Relaxed structures from a DFT study of these cases:
- atomic S on the Si-terminated tetragonal MoSi2(112) surface; 1.2 S atoms/nm²
- subsurface interstitial S under the Si-terminated tetragonal MoSi2(112) surface; 1.2 S atoms/nm²
- inward diffusion of S at the Si-terminated tetragonal MoSi2(112) surface; 1.2 S atoms/nm²
- outward diffusion of S at the Si-terminated tetragonal MoSi2(112) surface; 1.2 S atoms/nm²
- the transition state for diffusion of S into the Si-terminated tetragonal MoSi2(112) surface; 1.2 S atoms/nm²

They can include metastable forms, forms that only their symmetry keeps from distorting, and reference structures, such as a clean host or a free molecule. Many lattices were held, and may come from another functional. Learned potentials proposed many of the starting structures, and made any amorphous part.

A slab (20 Mo, 1 S and 48 Si atoms), relaxed in rev-vdW-DF2 with the first 20 atoms held:
69
Lattice="9.0932 0 0 -4.5466 9.0856 0 0 0 24" pbc="T T F"
Si 2.273 3.452 5.5
Si 6.82 3.452 5.5
Si -2.273 7.995 5.5
Si 2.273 7.995 5.5
Si 0 2.289 6.172
Si 4.546 2.289 6.172
Si 0 6.832 6.172
Si 4.546 6.832 6.172
Mo 2.273 1.168 6.82
Mo 6.82 1.168 6.82
Mo -2.273 5.711 6.82
Mo 2.273 5.711 6.82
Si 0 0.047 7.468
Si 4.546 0.047 7.468
Si 0 4.59 7.468
Si 4.546 4.59 7.468
Si 2.273 3.426 8.141
Si 6.82 3.426 8.141
Si -2.273 7.969 8.141
Si 2.273 7.969 8.141
Mo 0.001 2.291 8.798
Mo 4.547 2.294 8.795
Mo 0 6.839 8.794
Mo 4.546 6.84 8.797
Si 2.274 1.163 9.403
Si 6.819 1.161 9.403
Si -2.275 5.706 9.399
Si 2.274 5.706 9.401
Si 0 0.006 10.102
Si 4.546 0.008 10.096
Si 0 4.548 10.094
Si 4.545 4.553 10.098
Mo 2.271 3.421 10.746
Mo 6.817 3.422 10.745
Mo -2.275 7.971 10.75
Mo 2.272 7.972 10.757
Si 0 2.291 11.424
Si 4.546 2.305 11.428
Si 0.002 6.846 11.412
Si 4.543 6.856 11.436
Si 2.279 1.136 12.075
Si 6.814 1.139 12.079
Si -2.277 5.682 12.061
Si 2.274 5.69 12.08
Mo 4.548 0.009 12.735
Mo -0.002 4.552 12.701
Mo 4.544 4.565 12.711
Mo 9.083 0.017 12.754
Si 2.27 3.399 13.305
Si 6.827 3.397 13.308
Si -2.285 7.943 13.325
Si 2.288 7.959 13.362
Si -0.021 6.788 14.062
Si -0.015 2.295 14.2
Si 4.55 2.305 14.166
Si 4.537 6.805 14.212
Mo 2.296 1.124 14.63
Mo -2.257 5.656 14.612
Mo 2.256 5.656 14.638
Mo 6.782 1.132 14.665
Si 4.516 0.048 15.334
Si -0.042 4.548 15.3
Si 4.485 4.567 15.318
Si -4.319 8.997 15.33
Si 2.109 3.342 15.803
Si 6.597 3.402 15.801
Si -2.156 7.841 15.85
Si 1.886 7.788 15.872
S 7.787 0.206 16.844

A slab (20 Mo, 1 S and 48 Si atoms), relaxed in rev-vdW-DF2 with the first 20 atoms held:
69
Lattice="9.0932 0 0 -4.5466 9.0856 0 0 0 24" pbc="T T F"
Si 2.273 3.452 5.5
Si 6.82 3.452 5.5
Si -2.273 7.995 5.5
Si 2.273 7.995 5.5
Si 0 2.289 6.172
Si 4.546 2.289 6.172
Si 0 6.832 6.172
Si 4.546 6.832 6.172
Mo 2.273 1.168 6.82
Mo 6.82 1.168 6.82
Mo -2.273 5.711 6.82
Mo 2.273 5.711 6.82
Si 0 0.047 7.468
Si 4.546 0.047 7.468
Si 0 4.59 7.468
Si 4.546 4.59 7.468
Si 2.273 3.426 8.141
Si 6.82 3.426 8.141
Si -2.273 7.969 8.141
Si 2.273 7.969 8.141
Mo 0.001 2.294 8.793
Mo 4.547 2.295 8.792
Mo -0.001 6.837 8.793
Mo 4.547 6.837 8.794
Si 2.273 1.164 9.402
Si 6.82 1.163 9.403
Si -2.274 5.705 9.401
Si 2.273 5.706 9.403
Si 0 0.008 10.097
Si 4.547 0.009 10.096
Si -0.001 4.551 10.096
Si 4.546 4.551 10.097
Mo 2.27 3.426 10.745
Mo 6.817 3.425 10.748
Mo -2.275 7.966 10.747
Mo 2.273 7.967 10.746
Si 0.001 2.304 11.43
Si 4.548 2.306 11.429
Si 4.55 6.849 11.433
Si 0.002 6.851 11.431
Si 2.273 1.137 12.072
Si 6.819 1.142 12.079
Si -2.276 5.689 12.068
Si 2.276 5.684 12.077
Mo 0.002 0.015 12.721
Mo 4.541 0.023 12.708
Mo -0.009 4.565 12.714
Mo 4.547 4.561 12.723
Si 2.269 3.408 13.302
Si 6.833 3.421 13.309
Si -2.264 7.938 13.326
Si 2.279 7.937 13.309
Si -0.027 2.29 14.19
Si 4.513 2.285 14.166
Si -0.029 6.841 14.191
Si 4.528 6.836 14.201
Mo 2.273 1.118 14.635
Mo 6.806 1.094 14.638
Mo 2.268 5.648 14.638
Mo -2.267 5.652 14.688
Si 4.466 0.037 15.315
Si 8.984 0.042 15.314
Si -0.05 4.554 15.306
Si 4.477 4.582 15.327
Si 2.02 3.31 15.783
Si 6.494 3.275 15.763
Si 1.916 7.844 15.783
Si -2.657 7.967 15.831
S -2.229 6.509 17.208

A slab (20 Mo, 1 S and 48 Si atoms), relaxed in rev-vdW-DF2 with the first 20 atoms held:
69
Lattice="9.0932 0 0 -4.5466 9.0856 0 0 0 24" pbc="T T F"
Si 2.273 3.452 5.5
Si 6.82 3.452 5.5
Si -2.273 7.995 5.5
Si 2.273 7.995 5.5
Si 0 2.289 6.172
Si 4.546 2.289 6.172
Si 0 6.832 6.172
Si 4.546 6.832 6.172
Mo 2.273 1.168 6.82
Mo 6.82 1.168 6.82
Mo -2.273 5.711 6.82
Mo 2.273 5.711 6.82
Si 0 0.047 7.468
Si 4.546 0.047 7.468
Si 0 4.59 7.468
Si 4.546 4.59 7.468
Si 2.273 3.426 8.141
Si 6.82 3.426 8.141
Si -2.273 7.969 8.141
Si 2.273 7.969 8.141
Mo 0.001 2.297 8.797
Mo 4.547 2.296 8.793
Mo 0 6.834 8.798
Mo 4.548 6.837 8.795
Si 2.272 1.163 9.402
Si 6.821 1.163 9.399
Si -2.274 5.706 9.403
Si 2.274 5.704 9.403
Si 0.002 0.01 10.097
Si 4.546 0.004 10.094
Si 0 4.548 10.102
Si 4.547 4.55 10.096
Mo 6.821 3.428 10.75
Mo -2.272 7.963 10.746
Mo 2.276 7.964 10.744
Mo 2.274 3.429 10.757
Si 0.002 2.313 11.438
Si 4.542 2.303 11.412
Si -0.003 6.833 11.425
Si 4.546 6.848 11.428
Si 2.27 1.147 12.079
Si 6.823 1.138 12.061
Si -2.278 5.678 12.075
Si 2.279 5.679 12.079
Mo 0 0.022 12.71
Mo 4.548 0.009 12.7
Mo 4.544 4.553 12.735
Mo 0.008 4.559 12.754
Si 6.829 3.399 13.324
Si -2.272 7.942 13.305
Si 2.261 7.94 13.305
Si 2.259 3.416 13.365
Si 4.568 2.244 14.062
Si 0.007 2.261 14.21
Si 0.014 6.837 14.203
Si 4.544 6.845 14.16
Mo 2.29 1.115 14.633
Mo 6.801 1.111 14.614
Mo -2.298 5.665 14.629
Mo 2.307 5.675 14.669
Si 0.074 0.025 15.317
Si 4.59 0.011 15.303
Si -0.23 4.451 15.33
Si 4.576 4.588 15.335
Si 6.695 3.301 15.846
Si -2.075 7.881 15.801
Si 2.529 7.941 15.79
Si 2.664 3.236 15.881
S 1.304 4.739 16.844

A slab (20 Mo, 1 S and 48 Si atoms), relaxed in rev-vdW-DF2 with the first 20 atoms held:
69
Lattice="9.0932 0 0 -4.5466 9.0856 0 0 0 24" pbc="T T F"
Si 2.273 3.452 5.5
Si 6.82 3.452 5.5
Si -2.273 7.995 5.5
Si 2.273 7.995 5.5
Si 0 2.289 6.172
Si 4.546 2.289 6.172
Si 0 6.832 6.172
Si 4.546 6.832 6.172
Mo 2.273 1.168 6.82
Mo 6.82 1.168 6.82
Mo -2.273 5.711 6.82
Mo 2.273 5.711 6.82
Si 0 0.047 7.468
Si 4.546 0.047 7.468
Si 0 4.59 7.468
Si 4.546 4.59 7.468
Si 2.273 3.426 8.141
Si 6.82 3.426 8.141
Si -2.273 7.969 8.141
Si 2.273 7.969 8.141
Mo -0.001 2.298 8.802
Mo 4.547 2.298 8.795
Mo 0 6.84 8.788
Mo 4.548 6.833 8.808
Si 2.264 5.697 9.343
Si 2.272 1.162 9.401
Si 6.821 1.172 9.401
Si -2.273 5.708 9.409
Si -0.003 0.011 10.104
Si 4.543 0.025 10.102
Si -0.005 4.545 10.092
Si 4.559 4.541 10.122
Mo -2.284 7.973 10.741
Mo 2.274 7.959 10.723
Mo 2.286 3.414 10.758
Mo 6.819 3.435 10.77
Si -0.041 6.86 11.387
Si 0.033 2.3 11.458
Si 4.535 2.317 11.454
Si 4.576 6.844 11.47
Si 2.372 5.635 11.824
Si 2.277 1.168 12.116
Si 6.821 1.177 12.058
Si -2.251 5.68 12.107
Mo 4.523 0.043 12.701
Mo 0.014 4.535 12.688
Mo 4.545 9.06 12.737
Mo 4.547 4.561 12.836
Si 2.265 8.096 13.221
Si -2.305 7.922 13.283
Si 6.877 3.381 13.378
Si 2.315 3.446 13.59
S 1.396 6.134 13.92
Si 4.604 2.25 14.153
Si 0.066 2.311 14.204
Si 4.568 6.72 14.374
Mo -2.177 5.638 14.646
Si -0.35 7.277 14.553
Mo 2.311 1.043 14.672
Mo 6.895 1.035 14.658
Si 0.059 0.114 15.347
Si 4.643 0.216 15.518
Si 4.873 4.333 15.537
Si 0.038 4.458 15.479
Mo 2.663 5.323 15.581
Si 7.009 3.223 15.908
Si -2.584 7.782 15.892
Si 2.708 7.787 15.992
Si 2.279 3.009 16.135

A slab (20 Mo, 1 S and 48 Si atoms), relaxed in rev-vdW-DF2 with the first 20 atoms held:
69
Lattice="9.0932 0 0 -4.5466 9.0856 0 0 0 24" pbc="T T F"
Si 2.273 3.452 5.5
Si 6.82 3.452 5.5
Si -2.273 7.995 5.5
Si 2.273 7.995 5.5
Si 0 2.289 6.172
Si 4.546 2.289 6.172
Si 0 6.832 6.172
Si 4.546 6.832 6.172
Mo 2.273 1.168 6.82
Mo 6.82 1.168 6.82
Mo -2.273 5.711 6.82
Mo 2.273 5.711 6.82
Si 0 0.047 7.468
Si 4.546 0.047 7.468
Si 0 4.59 7.468
Si 4.546 4.59 7.468
Si 2.273 3.426 8.141
Si 6.82 3.426 8.141
Si -2.273 7.969 8.141
Si 2.273 7.969 8.141
Mo 0.002 2.295 8.817
Mo 4.545 2.295 8.817
Mo -0.004 6.84 8.813
Mo 4.551 6.84 8.813
Si 2.272 5.707 9.291
Si 2.273 1.144 9.389
Si 6.82 1.172 9.417
Si -2.274 5.705 9.417
Si 4.556 0.001 10.117
Si 9.084 0.001 10.117
Si -0.024 4.554 10.093
Si 4.57 4.554 10.092
Mo 2.273 3.415 10.735
Mo 6.819 3.43 10.791
Mo -2.274 7.954 10.768
Mo 2.273 7.98 10.785
Si -0.011 2.288 11.465
Si 4.555 2.286 11.464
Si -0.019 6.862 11.497
Si 4.566 6.862 11.497
Si 2.274 5.714 11.697
Si 2.273 1.021 12.038
Si 6.82 1.152 12.124
Si -2.274 5.701 12.139
Mo 0.039 4.538 12.704
Mo 4.505 4.536 12.703
Mo 4.562 0 12.777
Mo 9.077 0.002 12.779
Si 2.276 3.092 13.167
Si 6.818 3.473 13.361
Si -2.271 7.969 13.389
Si 2.274 8.045 13.544
S 2.271 5.153 13.784
Si 0.002 2.439 14.305
Si 4.543 2.438 14.309
Si 0.044 6.972 14.605
Si 4.494 6.979 14.621
Mo 2.273 1.228 14.71
Mo 6.82 1.226 14.699
Mo -2.276 5.757 14.698
Si 0.026 0.199 15.386
Si 4.52 0.19 15.382
Si -0.041 4.658 15.51
Si 4.586 4.66 15.509
Si 6.82 3.453 15.888
Mo 2.273 5.898 15.855
Si -2.286 7.967 15.903
Si 2.269 3.364 16.186
Si 2.272 8.336 16.27

A slab (20 Mo, 1 S and 48 Si atoms), relaxed in rev-vdW-DF2 with the first 20 atoms held:
69
Lattice="9.0932 0 0 -4.5466 9.0856 0 0 0 24" pbc="T T F"
Si 2.273 3.452 5.5
Si 6.82 3.452 5.5
Si -2.273 7.995 5.5
Si 2.273 7.995 5.5
Si 0 2.289 6.172
Si 4.546 2.289 6.172
Si 0 6.832 6.172
Si 4.546 6.832 6.172
Mo 2.273 1.168 6.82
Mo 6.82 1.168 6.82
Mo -2.273 5.711 6.82
Mo 2.273 5.711 6.82
Si 0 0.047 7.468
Si 4.546 0.047 7.468
Si 0 4.59 7.468
Si 4.546 4.59 7.468
Si 2.273 3.426 8.141
Si 6.82 3.426 8.141
Si -2.273 7.969 8.141
Si 2.273 7.969 8.141
Mo 0.001 2.266 8.825
Mo -0.002 6.822 8.782
Mo 4.549 6.848 8.842
Mo 4.546 2.303 8.862
Si -2.306 5.682 9.424
Si 2.294 5.691 9.436
Si 2.255 1.187 9.48
Si 6.84 1.19 9.479
Si 4.555 0.05 9.784
Si 0.009 4.392 10.036
Si 0.001 0.022 10.16
Si 4.542 4.57 10.181
Mo 2.267 3.445 10.831
Mo 6.819 3.449 10.828
Mo -2.267 7.972 10.771
Mo 2.282 7.976 10.751
Si -0.099 6.413 11.198
Si 0.003 2.32 11.545
Si 4.543 6.906 11.506
Si 4.551 2.376 11.675
S 0.05 8.407 11.755
Si -2.326 5.759 12.202
Si 2.266 5.761 12.176
Si 2.318 1.23 12.284
Si 6.799 1.244 12.282
Mo -0.002 0.087 12.827
Mo -0.021 4.626 12.798
Mo 4.528 4.659 12.808
Si 2.364 8.043 13.435
Si 2.26 3.517 13.457
Si 6.799 3.502 13.458
Si -2.293 8.064 13.482
Mo 4.579 0.357 13.665
Si -0.104 6.87 14.325
Si -0.012 2.409 14.351
Si 4.505 7.013 14.405
Si 4.515 2.611 14.616
Mo 2.228 5.777 14.743
Mo -2.316 5.747 14.768
Mo 2.215 1.273 14.885
Mo 6.874 1.29 14.879
Si -0.062 4.672 15.421
Si -0.044 0.161 15.526
Si 4.485 4.8 15.47
Si 1.527 8.078 15.767
Si -2.357 7.981 15.939
Si 2.068 3.517 15.985
Si 6.772 3.501 15.997
Si 4.317 0.484 16.364

A slab (20 Mo, 1 S and 48 Si atoms), relaxed in rev-vdW-DF2 with the first 20 atoms held:
69
Lattice="9.0932 0 0 -4.5466 9.0856 0 0 0 24" pbc="T T F"
Si 2.273 3.452 5.5
Si 6.82 3.452 5.5
Si -2.273 7.995 5.5
Si 2.273 7.995 5.5
Si 0 2.289 6.172
Si 4.546 2.289 6.172
Si 0 6.832 6.172
Si 4.546 6.832 6.172
Mo 2.273 1.168 6.82
Mo 6.82 1.168 6.82
Mo -2.273 5.711 6.82
Mo 2.273 5.711 6.82
Si 0 0.047 7.468
Si 4.546 0.047 7.468
Si 0 4.59 7.468
Si 4.546 4.59 7.468
Si 2.273 3.426 8.141
Si 6.82 3.426 8.141
Si -2.273 7.969 8.141
Si 2.273 7.969 8.141
Mo -0.005 2.288 8.788
Mo 4.551 2.294 8.819
Mo 0.008 6.846 8.842
Mo 4.537 6.832 8.835
Si 2.317 1.175 9.365
Si 6.77 1.177 9.439
Si -2.287 5.692 9.439
Si 2.275 5.716 9.437
Si 4.359 9.069 9.848
Si 4.539 4.548 10.127
Si 0.011 4.582 10.085
Si 0.004 9.078 10.15
Mo 2.3 3.435 10.76
Mo 6.799 3.395 10.794
Mo -2.246 7.893 10.76
Mo 2.277 7.959 10.892
Si 4.631 2.279 11.422
Si -0.036 2.464 11.353
Si -0.055 6.808 11.512
Si 4.502 6.794 11.537
S 0.758 0.319 11.763
Si 2.555 1.38 12.218
Si -2.321 5.64 12.154
Si 2.197 5.625 12.154
Si 6.812 1.09 12.267
Mo -0.063 4.483 12.752
Mo 4.486 4.482 12.761
Mo -0.06 9.078 12.771
Si 2.173 3.414 13.439
Si 6.728 3.361 13.441
Si -2.141 7.829 13.42
Si 1.917 7.762 13.483
Mo 4.129 8.904 13.576
Si -0.111 2.284 14.236
Si 4.416 6.538 14.151
Si 4.441 2.254 14.309
Mo 2.164 1.076 14.732
Mo -2.374 5.576 14.732
Mo 2.146 5.554 14.765
Si -0.118 6.869 14.761
Mo 6.647 1.111 14.866
Si 4.454 4.436 15.414
Si -0.113 4.464 15.365
Si 4.399 0.063 15.513
Si -3.183 7.858 15.651
Si 2.804 7.836 15.844
Si 2.208 3.269 15.962
Si 6.771 3.334 15.993
Si -0.123 0.595 16.2

A slab (20 Mo, 1 S and 48 Si atoms), relaxed in rev-vdW-DF2 with the first 20 atoms held:
69
Lattice="9.0932 0 0 -4.5466 9.0856 0 0 0 24" pbc="T T F"
Si 2.273 3.452 5.5
Si 6.82 3.452 5.5
Si -2.273 7.995 5.5
Si 2.273 7.995 5.5
Si 0 2.289 6.172
Si 4.546 2.289 6.172
Si 0 6.832 6.172
Si 4.546 6.832 6.172
Mo 2.273 1.168 6.82
Mo 6.82 1.168 6.82
Mo -2.273 5.711 6.82
Mo 2.273 5.711 6.82
Si 0 0.047 7.468
Si 4.546 0.047 7.468
Si 0 4.59 7.468
Si 4.546 4.59 7.468
Si 2.273 3.426 8.141
Si 6.82 3.426 8.141
Si -2.273 7.969 8.141
Si 2.273 7.969 8.141
Mo 0.001 2.293 8.807
Mo 4.547 2.295 8.808
Mo -0.005 6.838 8.807
Mo 4.552 6.84 8.809
Si 2.274 1.165 9.397
Si 6.82 1.16 9.404
Si -2.276 5.707 9.399
Si 2.274 5.709 9.4
Si -0.001 0.005 10.094
Si 4.548 0.01 10.092
Si 0.001 4.542 10.103
Si 4.545 4.547 10.099
Mo 2.266 3.439 10.756
Mo 6.826 3.416 10.761
Mo -2.274 7.974 10.791
Mo 2.275 7.977 10.766
Si -0.012 2.297 11.43
Si 4.556 2.312 11.438
Si 0.014 6.832 11.381
Si 4.531 6.837 11.42
Si 2.275 1.21 12.032
Si -2.288 5.644 12.037
Si 6.819 1.137 12.089
Si 2.287 5.689 12.088
Mo -0.002 4.564 12.746
Mo 4.548 4.559 12.718
Mo -4.512 9.079 12.736
Mo -0.036 9.06 12.722
Si 2.272 3.416 13.34
S -2.265 8.007 13.338
Si 6.816 3.415 13.352
Si 2.287 7.956 13.371
Si 0.061 6.805 14.012
Si 0.003 2.274 14.194
Si 4.544 2.325 14.213
Si 4.518 6.821 14.261
Mo 2.281 1.069 14.596
Mo 6.801 1.102 14.649
Mo -2.273 5.71 14.592
Mo 2.277 5.653 14.643
Si -0.005 0.015 15.342
Si 4.549 0.022 15.313
Si 4.565 4.56 15.326
Si -0.017 4.536 15.396
Si 2.316 3.315 15.852
Si 6.799 3.367 15.868
Si 2.408 7.881 15.977
Si -2.424 7.903 16.108
Si -0.051 6.774 16.512

A slab (20 Mo, 1 S and 48 Si atoms), relaxed in rev-vdW-DF2 with the first 20 atoms held:
69
Lattice="9.0932 0 0 -4.5466 9.0856 0 0 0 24" pbc="T T F"
Si 2.273 3.452 5.5
Si 6.82 3.452 5.5
Si -2.273 7.995 5.5
Si 2.273 7.995 5.5
Si 0 2.289 6.172
Si 4.546 2.289 6.172
Si 0 6.832 6.172
Si 4.546 6.832 6.172
Mo 2.273 1.168 6.82
Mo 6.82 1.168 6.82
Mo -2.273 5.711 6.82
Mo 2.273 5.711 6.82
Si 0 0.047 7.468
Si 4.546 0.047 7.468
Si 0 4.59 7.468
Si 4.546 4.59 7.468
Si 2.273 3.426 8.141
Si 6.82 3.426 8.141
Si -2.273 7.969 8.141
Si 2.273 7.969 8.141
Mo 0.002 2.297 8.804
Mo 4.547 2.296 8.803
Mo -0.001 6.836 8.805
Mo 4.547 6.837 8.8
Si 2.272 1.159 9.4
Si 6.821 1.164 9.401
Si -2.275 5.706 9.406
Si 2.274 5.703 9.395
Si 0 0.006 10.1
Si 4.545 0.009 10.095
Si 0 4.55 10.109
Si 4.549 4.548 10.093
Mo 2.27 7.964 10.748
Mo 2.265 3.425 10.763
Mo 6.829 3.427 10.762
Mo -2.275 7.966 10.761
Si 0.001 2.303 11.417
Si 4.546 2.311 11.413
Si 0 6.848 11.409
Si 4.549 6.842 11.425
Si 2.286 5.673 12.025
Si 2.274 1.146 12.085
Si 6.813 1.138 12.082
Si -2.284 5.681 12.093
Mo 4.543 0.032 12.712
Mo 9.084 0.015 12.717
Mo 4.555 4.553 12.719
Mo -0.013 4.562 12.797
Si 6.837 3.39 13.331
Si 2.286 7.946 13.323
Si -2.284 7.958 13.331
Si 2.252 3.402 13.365
Si -0.007 2.203 14.097
Si 4.522 2.287 14.089
Si -0.033 6.903 14.061
Si 4.511 6.857 14.175
Mo 2.275 5.629 14.556
Mo 2.263 1.123 14.656
Mo 6.796 1.092 14.668
Mo -2.259 5.643 14.652
Si 4.455 0.086 15.322
Si 4.506 4.649 15.304
Si 9.018 0.042 15.351
S -0.11 4.654 15.453
Si 6.424 3.251 15.804
Si -2.611 7.861 15.834
Si 2.496 3.39 15.939
Si 1.708 7.684 15.895
Si 1.323 5.349 17.069

A slab (20 Mo, 1 S and 48 Si atoms), relaxed in rev-vdW-DF2 with the first 20 atoms held:
69
Lattice="9.0932 0 0 -4.5466 9.0856 0 0 0 24" pbc="T T F"
Si 2.273 3.452 5.5
Si 6.82 3.452 5.5
Si -2.273 7.995 5.5
Si 2.273 7.995 5.5
Si 0 2.289 6.172
Si 4.546 2.289 6.172
Si 0 6.832 6.172
Si 4.546 6.832 6.172
Mo 2.273 1.168 6.82
Mo 6.82 1.168 6.82
Mo -2.273 5.711 6.82
Mo 2.273 5.711 6.82
Si 0 0.047 7.468
Si 4.546 0.047 7.468
Si 0 4.59 7.468
Si 4.546 4.59 7.468
Si 2.273 3.426 8.141
Si 6.82 3.426 8.141
Si -2.273 7.969 8.141
Si 2.273 7.969 8.141
Mo 0 2.289 8.808
Mo 4.548 2.297 8.788
Mo 0.001 6.841 8.801
Mo 4.547 6.84 8.795
Si 2.283 1.153 9.342
Si 6.82 1.164 9.41
Si -2.272 5.705 9.402
Si 2.272 5.714 9.401
Si 4.552 0.002 10.093
Si 0.003 4.553 10.104
Si 4.552 4.568 10.101
Si 4.534 9.083 10.121
Mo 2.273 3.415 10.722
Mo 6.831 3.429 10.741
Mo -2.287 7.956 10.759
Mo 2.274 7.977 10.769
Si 4.588 2.319 11.388
Si -0.029 2.299 11.47
Si -0.035 6.843 11.458
Si 4.556 6.86 11.454
Si 2.176 1.092 11.824
Si 6.798 1.136 12.108
Si -2.279 5.71 12.117
Si 2.272 5.72 12.056
Mo -0.001 4.515 12.738
Mo 4.569 4.585 12.701
Mo -0.014 9.078 12.69
Mo 0 0.017 12.837
Si 2.276 3.552 13.219
Si 6.854 3.379 13.285
Si 2.215 7.923 13.377
Si -2.315 7.987 13.592
S 3.144 1.594 13.92
Si 4.489 6.791 14.154
Si -0.064 6.853 14.202
Si -0.021 2.177 14.367
Si 4.894 2.729 14.549
Mo 6.723 1.095 14.647
Mo -2.308 5.584 14.673
Mo 2.197 5.577 14.651
Si -0.058 4.661 15.354
Si 4.449 4.755 15.512
Si 4.221 8.877 15.54
Si -0.034 9.001 15.479
Mo 1.885 0.777 15.582
Si 7.14 3.237 15.89
Si 2.089 7.762 15.903
Si 1.818 3.238 15.999
Si -2.28 7.55 16.137

A slab (20 Mo, 1 S and 48 Si atoms), relaxed in rev-vdW-DF2 with the first 20 atoms held:
69
Lattice="9.0932 0 0 -4.5466 9.0856 0 0 0 24" pbc="T T F"
Si 2.273 3.452 5.5
Si 6.82 3.452 5.5
Si -2.273 7.995 5.5
Si 2.273 7.995 5.5
Si 0 2.289 6.172
Si 4.546 2.289 6.172
Si 0 6.832 6.172
Si 4.546 6.832 6.172
Mo 2.273 1.168 6.82
Mo 6.82 1.168 6.82
Mo -2.273 5.711 6.82
Mo 2.273 5.711 6.82
Si 0 0.047 7.468
Si 4.546 0.047 7.468
Si 0 4.59 7.468
Si 4.546 4.59 7.468
Si 2.273 3.426 8.141
Si 6.82 3.426 8.141
Si -2.273 7.969 8.141
Si 2.273 7.969 8.141
Mo 0.002 2.29 8.808
Mo 4.546 2.296 8.797
Mo 0.001 6.842 8.807
Mo 4.545 6.839 8.8
Si 2.283 1.153 9.347
Si 6.818 1.166 9.408
Si -2.272 5.704 9.403
Si 2.272 5.71 9.396
Si 4.551 0.003 10.1
Si 0.006 4.557 10.103
Si 4.552 4.56 10.106
Si 4.535 9.078 10.115
Mo 2.273 3.416 10.737
Mo 6.831 3.427 10.744
Mo -2.287 7.954 10.773
Mo 2.272 7.982 10.771
Si -0.028 2.297 11.418
Si 4.584 2.315 11.402
Si 4.559 6.842 11.44
Si -0.034 6.858 11.468
Si 2.192 1.101 11.839
Si 2.266 5.725 12.034
Si 6.784 1.131 12.11
Si -2.268 5.693 12.121
Mo 4.513 0.011 12.72
Mo -0.003 4.497 12.737
Mo 4.578 4.572 12.715
Mo 0.014 0.012 12.823
Si 6.851 3.369 13.295
Si 2.28 3.586 13.258
Si 2.218 7.913 13.381
Si -2.316 7.967 13.55
S 3.135 1.664 14.004
Si -0.026 2.201 14.118
Si 4.536 6.743 14.108
Si -0.059 6.835 14.225
Mo 2.228 5.668 14.583
Mo 6.762 1.089 14.652
Si 4.923 2.713 14.669
Mo -2.272 5.547 14.702
Si 0.108 4.592 15.361
Si 4.397 4.758 15.533
Si 4.21 8.759 15.451
Si -0.037 8.988 15.458
Mo 1.825 0.741 15.59
Si 2.038 7.774 15.948
Si 7.125 3.302 15.966
Si -2.299 7.537 16.119
Si 0.09 2.264 16.574

A slab (20 Mo, 1 S and 48 Si atoms), relaxed in rev-vdW-DF2 with the first 20 atoms held:
69
Lattice="9.0932 0 0 -4.5466 9.0856 0 0 0 24" pbc="T T F"
Si 2.273 3.452 5.5
Si 6.82 3.452 5.5
Si -2.273 7.995 5.5
Si 2.273 7.995 5.5
Si 0 2.289 6.172
Si 4.546 2.289 6.172
Si 0 6.832 6.172
Si 4.546 6.832 6.172
Mo 2.273 1.168 6.82
Mo 6.82 1.168 6.82
Mo -2.273 5.711 6.82
Mo 2.273 5.711 6.82
Si 0 0.047 7.468
Si 4.546 0.047 7.468
Si 0 4.59 7.468
Si 4.546 4.59 7.468
Si 2.273 3.426 8.141
Si 6.82 3.426 8.141
Si -2.273 7.969 8.141
Si 2.273 7.969 8.141
Mo 0.008 2.291 8.785
Mo 4.542 2.299 8.822
Mo -0.008 6.845 8.835
Mo 4.557 6.828 8.839
Si 2.333 1.182 9.439
Si 6.771 1.178 9.355
Si -2.273 5.712 9.437
Si 2.286 5.69 9.441
Si -4.327 9.063 9.828
Si -0.012 4.581 10.087
Si 4.556 4.556 10.139
Si 0.002 9.074 10.149
Mo 2.229 7.887 10.75
Mo 2.295 3.398 10.797
Mo 6.793 3.434 10.771
Mo -2.261 7.953 10.873
Si 4.463 2.289 11.435
Si 0.047 2.472 11.369
Si 0.063 6.8 11.517
Si 4.597 6.809 11.572
S 8.307 0.353 11.69
Si 6.517 1.384 12.246
Si -2.217 5.626 12.152
Si 2.325 5.651 12.155
Si 2.303 1.082 12.252
Mo 0.064 4.503 12.775
Mo 4.6 4.492 12.779
Mo 0.076 9.04 12.803
Si 2.356 3.346 13.428
Si 6.909 3.419 13.449
Si 2.402 7.878 13.447
Si -1.976 7.783 13.463
Mo -4.151 8.894 13.461
Si 0.104 2.25 14.312
Si 4.638 2.251 14.339
Si 4.575 6.594 14.284
Si 0.104 6.777 14.413
Mo 2.341 5.552 14.742
Mo 6.911 1.06 14.756
Mo -2.16 5.557 14.755
Mo 2.431 1.094 14.851
Si 4.613 4.447 15.428
Si 0.067 4.463 15.389
Si 4.617 0.001 15.482
Si -2.831 7.823 15.823
Si 2.148 7.785 15.914
Si -0.02 0.284 16.003
Si 2.241 3.294 15.963
Si 6.848 3.269 15.968
